Relaxed surfaces of Li8Ti18N27 (P-31m)

Miller indices refer to the conventional cell with roughly a = 5.2 Å, c = 22.4 Å. A slab's termination, or an adsorbate's site, needn't be the most stable one. Unless it was free, the lattice is the bulk crystal's, which may come from another functional.

A (0001) slab (8 Li, 27 N and 18 Ti atoms), relaxed in r2SCAN:
53
Lattice="5.1931 0 0 -2.5966 4.4974 0 0 0 36.9987" pbc="T T F"
Li 2.597 1.499 7.699
N 3.438 0.042 8.838
N 0.914 1.499 8.838
N 3.438 2.956 8.838
Ti -0.836 1.499 9.728
Ti 1.716 3.024 9.728
Ti -0.88 4.472 9.728
N 0 0 11.091
N 2.597 1.499 11.118
N 0 2.998 11.091
Ti 3.457 0.009 12.393
Ti 0.876 1.499 12.393
Ti 3.457 2.99 12.393
N -0.865 1.499 13.359
N 1.731 2.999 13.359
N -0.866 4.497 13.359
Li 0 0 14.762
Li 2.597 1.499 14.768
Li 0 2.998 14.762
N 3.462 0 16.229
N 0.866 1.499 16.229
N -1.731 2.998 16.229
Ti 1.731 0 17.171
Ti -0.865 1.499 17.171
Ti 1.731 2.998 17.171
N 0 0 18.499
N 2.597 1.499 18.5
N 0 2.998 18.499
Ti 3.462 0 19.828
Ti 0.866 1.499 19.828
Ti -1.731 2.998 19.828
N 1.731 0 20.769
N -0.865 1.499 20.769
N 1.731 2.998 20.769
Li 0 0 22.236
Li 2.597 1.499 22.236
Li 0 2.998 22.231
N 3.463 0.001 23.64
N 0.866 1.498 23.64
N 3.461 2.998 23.64
Ti -0.86 1.508 24.606
Ti 1.721 2.998 24.606
Ti -0.86 4.489 24.606
N 0 0 25.908
N 2.597 1.499 25.908
N 0 2.998 25.881
Ti 3.477 0.026 27.27
Ti 0.88 1.473 27.27
Ti 3.432 2.998 27.27
N -0.841 1.541 28.161
N 1.682 2.998 28.161
N -0.841 4.455 28.161
Li 0 2.998 29.3

A (0001) slab (8 Li, 27 N and 18 Ti atoms), relaxed in r2SCAN with the first 30 atoms held:
53
Lattice="5.1931 0 0 -2.5966 4.4974 0 0 0 35.5084" pbc="T T F"
Ti 3.457 0 12.394
Ti 0.868 1.503 12.394
Ti -1.729 2.994 12.394
N 1.731 0 13.36
N -0.865 1.499 13.36
N 1.731 2.999 13.36
Li 0 0 14.762
Li 2.597 1.499 14.765
Li 0 2.998 14.765
N 3.462 0 16.229
N 0.866 1.499 16.229
N -1.731 2.998 16.229
Ti 1.731 0 17.17
Ti -0.865 1.499 17.17
Ti 1.731 2.998 17.17
N 0 0 18.499
N 2.597 1.499 18.499
N 0 2.998 18.499
Ti 3.462 0 19.828
Ti 0.865 1.499 19.828
Ti -1.731 2.998 19.828
N 1.731 0 20.769
N -0.866 1.499 20.769
N 1.731 2.998 20.769
Li 0 0 22.237
Li 2.597 1.499 22.234
Li 0 2.998 22.234
N 3.463 0 23.639
N 0.865 1.499 23.639
N -1.731 2.999 23.639
Li 2.597 1.499 7.745
Li 0 2.998 7.745
N 3.416 0 8.76
N 0.889 1.539 8.76
N -1.708 2.958 8.76
Ti 1.707 0 9.763
Ti -0.853 1.478 9.763
Ti 1.743 3.019 9.763
N 0 0 11.044
N 2.597 1.499 11.059
N 0 2.998 11.059
Ti 1.731 0 24.624
Ti -0.866 1.499 24.624
Ti 1.731 2.998 24.624
N 0 0 25.868
N 2.597 1.499 25.868
N 0 2.998 25.868
Ti 3.462 0 27.297
Ti 0.866 1.499 27.297
Ti -1.731 2.998 27.297
N 1.731 0 28.099
N -0.866 1.499 28.099
N 1.731 2.998 28.099
